Relaxed structures from a DFT study of CHCHCHCHCHO adsorbed on Mo(110)

They can include metastable forms and reference structures, such as a clean host or a free molecule. Learned potentials proposed many of the starting structures, and made any amorphous part.

A slab (C5H5Mo64O), relaxed in rev-vdW-DF2 with the first 32 atoms held:
75
Lattice="10.9074 0 0 -3.6358 10.2836 0 0 0 22.5" pbc="T T F"
Mo 0 0 6
Mo 2.727 0 6
Mo 5.454 0 6
Mo 8.181 0 6
Mo -0.909 2.571 6
Mo 1.818 2.571 6
Mo 4.545 2.571 6
Mo 7.272 2.571 6
Mo -1.818 5.142 6
Mo 0.909 5.142 6
Mo 3.636 5.142 6
Mo 6.363 5.142 6
Mo -2.727 7.713 6
Mo 0 7.713 6
Mo 2.727 7.713 6
Mo 5.454 7.713 6
Mo 0.909 1.285 8.226
Mo 3.636 1.285 8.226
Mo 6.363 1.285 8.226
Mo 9.089 1.285 8.226
Mo 0 3.856 8.226
Mo 2.727 3.856 8.226
Mo 5.454 3.856 8.226
Mo 8.181 3.856 8.226
Mo -0.909 6.427 8.226
Mo 1.818 6.427 8.226
Mo 4.545 6.427 8.226
Mo 7.272 6.427 8.226
Mo -1.818 8.998 8.226
Mo 0.909 8.998 8.226
Mo 3.636 8.998 8.226
Mo 6.363 8.998 8.226
Mo 0.007 0.024 10.434
Mo 2.73 0.001 10.443
Mo -0.894 2.599 10.444
Mo -1.808 5.155 10.436
Mo -0.003 7.707 10.45
Mo 1.807 10.272 10.419
Mo 1.832 2.573 10.461
Mo 4.558 2.567 10.478
Mo 7.286 2.562 10.487
Mo 0.922 5.141 10.469
Mo 3.652 5.133 10.469
Mo 6.371 5.134 10.491
Mo 2.733 7.701 10.466
Mo 5.456 7.707 10.501
Mo 8.17 7.713 10.465
Mo 4.553 10.282 10.493
Mo 0.959 1.296 12.576
Mo 3.629 1.276 12.61
Mo 0.017 3.826 12.58
Mo 2.75 3.851 12.611
Mo -0.938 6.387 12.588
Mo 1.774 6.389 12.573
Mo 7.303 6.394 12.628
Mo -1.814 8.985 12.6
Mo 0.9 8.98 12.582
Mo 3.488 8.951 12.583
Mo 6.29 1.246 12.66
Mo 9.115 1.243 12.685
Mo 8.181 3.795 12.675
Mo 5.426 3.872 12.668
Mo 4.623 6.438 12.698
Mo 6.501 9.018 12.711
C 6.782 2.916 14.139
O 4.351 8.053 14.265
C 7.961 0.758 14.476
C 8.04 2.248 14.562
C 5.509 8.722 14.676
C 5.526 10.183 14.678
H 6.978 0.319 14.769
H 6.21 3.444 14.936
H 9.944 0.311 15.326
H 8.642 2.683 15.377
H 6.059 8.204 15.469

A slab (C5H5Mo64O), relaxed in rev-vdW-DF2 with the first 32 atoms held:
75
Lattice="10.9074 0 0 -3.6358 10.2836 0 0 0 22.5" pbc="T T F"
Mo 0 0 6
Mo 2.727 0 6
Mo 5.454 0 6
Mo 8.181 0 6
Mo -0.909 2.571 6
Mo 1.818 2.571 6
Mo 4.545 2.571 6
Mo 7.272 2.571 6
Mo -1.818 5.142 6
Mo 0.909 5.142 6
Mo 3.636 5.142 6
Mo 6.363 5.142 6
Mo -2.727 7.713 6
Mo 0 7.713 6
Mo 2.727 7.713 6
Mo 5.454 7.713 6
Mo 0.909 1.285 8.226
Mo 3.636 1.285 8.226
Mo 6.363 1.285 8.226
Mo 9.089 1.285 8.226
Mo 0 3.856 8.226
Mo 2.727 3.856 8.226
Mo 5.454 3.856 8.226
Mo 8.181 3.856 8.226
Mo -0.909 6.427 8.226
Mo 1.818 6.427 8.226
Mo 4.545 6.427 8.226
Mo 7.272 6.427 8.226
Mo -1.818 8.998 8.226
Mo 0.909 8.998 8.226
Mo 3.636 8.998 8.226
Mo 6.363 8.998 8.226
Mo 9.996 2.532 10.439
Mo 1.826 10.273 10.444
Mo 7.264 10.272 10.444
Mo 2.704 0.018 10.457
Mo 1.811 2.588 10.497
Mo 4.532 2.606 10.474
Mo 7.261 2.575 10.457
Mo 0.91 5.149 10.491
Mo 6.354 5.149 10.461
Mo 9.081 5.135 10.454
Mo 3.63 5.166 10.451
Mo -2.714 7.71 10.469
Mo 0.002 7.713 10.459
Mo 2.746 7.715 10.453
Mo 5.461 7.715 10.468
Mo 4.543 10.282 10.466
Mo 3.759 1.208 12.575
Mo 6.405 1.293 12.614
Mo 9.069 1.284 12.57
Mo -0.089 3.882 12.649
Mo 5.449 3.869 12.609
Mo 8.13 3.879 12.592
Mo 1.89 6.438 12.615
Mo 4.515 6.418 12.615
Mo 7.283 6.422 12.601
Mo -1.823 9.017 12.585
Mo 0.916 9.033 12.574
Mo 3.654 9.003 12.589
Mo 6.377 9.024 12.6
Mo 0.911 1.327 12.74
Mo -0.922 6.495 12.713
Mo 2.734 3.8 12.798
C 2.597 2.082 14.161
O 0.479 6.563 14.299
H 3.444 1.399 14.546
C 0.892 4.197 14.562
C -0.047 5.31 14.585
H 1.96 4.431 14.828
C 1.409 1.829 14.912
C 0.411 2.854 14.86
H -0.533 2.717 15.394
H -0.832 5.327 15.355
H 1.323 1 15.619

A slab (C5H5Mo64O), relaxed in rev-vdW-DF2 with the first 32 atoms held:
75
Lattice="10.9074 0 0 -3.6358 10.2836 0 0 0 22.5" pbc="T T F"
Mo 0 0 6
Mo 2.727 0 6
Mo 5.454 0 6
Mo 8.181 0 6
Mo -0.909 2.571 6
Mo 1.818 2.571 6
Mo 4.545 2.571 6
Mo 7.272 2.571 6
Mo -1.818 5.142 6
Mo 0.909 5.142 6
Mo 3.636 5.142 6
Mo 6.363 5.142 6
Mo -2.727 7.713 6
Mo 0 7.713 6
Mo 2.727 7.713 6
Mo 5.454 7.713 6
Mo 0.909 1.285 8.226
Mo 3.636 1.285 8.226
Mo 6.363 1.285 8.226
Mo 9.089 1.285 8.226
Mo 0 3.856 8.226
Mo 2.727 3.856 8.226
Mo 5.454 3.856 8.226
Mo 8.181 3.856 8.226
Mo -0.909 6.427 8.226
Mo 1.818 6.427 8.226
Mo 4.545 6.427 8.226
Mo 7.272 6.427 8.226
Mo -1.818 8.998 8.226
Mo 0.909 8.998 8.226
Mo 3.636 8.998 8.226
Mo 6.363 8.998 8.226
Mo 8.196 0.028 10.445
Mo 7.282 2.584 10.437
Mo 9.086 5.136 10.45
Mo -2.724 7.714 10.443
Mo -0.011 7.701 10.42
Mo 5.46 7.736 10.434
Mo 0.014 0.002 10.461
Mo -0.896 2.57 10.47
Mo 1.834 2.562 10.469
Mo 4.553 2.563 10.491
Mo 0.915 5.13 10.466
Mo 3.638 5.136 10.5
Mo 6.352 5.142 10.465
Mo 2.735 7.711 10.493
Mo -0.896 10.279 10.478
Mo 1.833 10.274 10.488
Mo 0.933 1.279 12.611
Mo 9.107 1.254 12.58
Mo -0.044 3.818 12.573
Mo 5.484 3.823 12.627
Mo 8.152 3.816 12.589
Mo -0.918 6.409 12.582
Mo 1.671 6.38 12.583
Mo 7.276 6.414 12.6
Mo -1.824 8.989 12.61
Mo 6.412 9.009 12.576
Mo 6.364 1.223 12.675
Mo 3.608 1.302 12.668
Mo 2.804 3.867 12.697
Mo 4.683 6.446 12.71
Mo 0.836 8.96 12.661
Mo 3.661 8.954 12.686
C 4.965 0.346 14.139
O 2.531 5.476 14.267
C 2.507 8.469 14.474
C 2.586 9.959 14.563
C 3.687 6.148 14.677
C 3.705 7.609 14.68
H 1.521 8.03 14.763
H 4.395 0.876 14.936
H 4.487 8.019 15.33
H 6.824 0.109 15.378
H 4.242 5.628 15.465

A slab (C5H5Mo64O), relaxed in rev-vdW-DF2 with the first 32 atoms held:
75
Lattice="10.9074 0 0 -3.6358 10.2836 0 0 0 22.5" pbc="T T F"
Mo 0 0 6
Mo 2.727 0 6
Mo 5.454 0 6
Mo 8.181 0 6
Mo -0.909 2.571 6
Mo 1.818 2.571 6
Mo 4.545 2.571 6
Mo 7.272 2.571 6
Mo -1.818 5.142 6
Mo 0.909 5.142 6
Mo 3.636 5.142 6
Mo 6.363 5.142 6
Mo -2.727 7.713 6
Mo 0 7.713 6
Mo 2.727 7.713 6
Mo 5.454 7.713 6
Mo 0.909 1.285 8.226
Mo 3.636 1.285 8.226
Mo 6.363 1.285 8.226
Mo 9.089 1.285 8.226
Mo 0 3.856 8.226
Mo 2.727 3.856 8.226
Mo 5.454 3.856 8.226
Mo 8.181 3.856 8.226
Mo -0.909 6.427 8.226
Mo 1.818 6.427 8.226
Mo 4.545 6.427 8.226
Mo 7.272 6.427 8.226
Mo -1.818 8.998 8.226
Mo 0.909 8.998 8.226
Mo 3.636 8.998 8.226
Mo 6.363 8.998 8.226
Mo 0.002 0.019 10.446
Mo 8.213 0.011 10.445
Mo 0.9 5.126 10.445
Mo 3.605 5.122 10.43
Mo 2.727 0.001 10.454
Mo -0.908 2.581 10.472
Mo 1.819 2.565 10.47
Mo 4.548 2.563 10.456
Mo 7.274 2.573 10.464
Mo 6.355 5.149 10.479
Mo 9.077 5.151 10.46
Mo 0.022 7.699 10.468
Mo 2.74 7.723 10.473
Mo 5.463 7.735 10.473
Mo 8.171 7.72 10.475
Mo 1.854 10.28 10.475
Mo 9.088 1.24 12.595
Mo 0.901 1.285 12.593
Mo 3.639 1.299 12.614
Mo 6.367 1.281 12.597
Mo 2.73 3.814 12.577
Mo 5.495 3.821 12.616
Mo -0.007 3.874 12.588
Mo 8.167 3.89 12.609
Mo 4.513 6.294 12.639
Mo -0.93 6.448 12.593
Mo -1.778 9.031 12.584
Mo 0.847 9.058 12.608
Mo 1.854 6.436 12.724
Mo 7.344 6.431 12.694
Mo 3.637 8.94 12.742
Mo 6.355 9.027 12.659
C 2.181 8.203 14.168
O 6.561 7.748 14.299
C 5.152 7.678 14.46
H 1.322 8.854 14.574
C 4.686 6.317 14.786
C 3.267 6.029 14.874
C 2.177 6.964 14.899
H 4.771 8.492 15.104
H 3.045 5.051 15.319
H 5.372 5.659 15.329
H 1.324 6.719 15.542

A slab (C5H5Mo64O), relaxed in rev-vdW-DF2 with the first 32 atoms held:
75
Lattice="10.9074 0 0 -3.6358 10.2836 0 0 0 22.5" pbc="T T F"
Mo 0 0 6
Mo 2.727 0 6
Mo 5.454 0 6
Mo 8.181 0 6
Mo -0.909 2.571 6
Mo 1.818 2.571 6
Mo 4.545 2.571 6
Mo 7.272 2.571 6
Mo -1.818 5.142 6
Mo 0.909 5.142 6
Mo 3.636 5.142 6
Mo 6.363 5.142 6
Mo -2.727 7.713 6
Mo 0 7.713 6
Mo 2.727 7.713 6
Mo 5.454 7.713 6
Mo 0.909 1.285 8.226
Mo 3.636 1.285 8.226
Mo 6.363 1.285 8.226
Mo 9.089 1.285 8.226
Mo 0 3.856 8.226
Mo 2.727 3.856 8.226
Mo 5.454 3.856 8.226
Mo 8.181 3.856 8.226
Mo -0.909 6.427 8.226
Mo 1.818 6.427 8.226
Mo 4.545 6.427 8.226
Mo 7.272 6.427 8.226
Mo -1.818 8.998 8.226
Mo 0.909 8.998 8.226
Mo 3.636 8.998 8.226
Mo 6.363 8.998 8.226
Mo 4.564 2.599 10.411
Mo 7.301 2.584 10.439
Mo 2.714 7.7 10.438
Mo 0.009 0.007 10.483
Mo 2.723 0.002 10.492
Mo 8.175 0.012 10.469
Mo -0.88 2.559 10.456
Mo 1.839 2.561 10.484
Mo -1.81 5.145 10.468
Mo 0.902 5.131 10.462
Mo 3.622 5.146 10.454
Mo 6.363 5.149 10.459
Mo -0.011 7.707 10.472
Mo 5.442 7.716 10.471
Mo 8.174 7.696 10.452
Mo 1.812 10.281 10.483
Mo 6.349 1.392 12.619
Mo 0.005 3.815 12.606
Mo 2.724 3.883 12.609
Mo 5.435 3.888 12.563
Mo 8.192 3.861 12.569
Mo -0.93 6.431 12.605
Mo 1.82 6.4 12.601
Mo 4.521 6.443 12.612
Mo 7.269 6.405 12.61
Mo -1.834 8.943 12.637
Mo 6.347 8.923 12.566
Mo 0.84 1.248 12.715
Mo 9.054 1.233 12.668
Mo 3.695 1.325 12.689
Mo 0.915 8.932 12.664
Mo 3.602 8.96 12.689
C 7.64 0.36 14.109
O 1.426 0.016 14.341
C 3.832 0.042 14.469
C 5.115 0.75 14.548
C 2.697 10.086 14.498
C 2.574 0.736 14.648
H 0.18 9.198 14.657
H 8.416 0.494 14.895
H 5.198 1.558 15.291
H 2.442 1.473 15.449
H 2.7 9.383 15.351
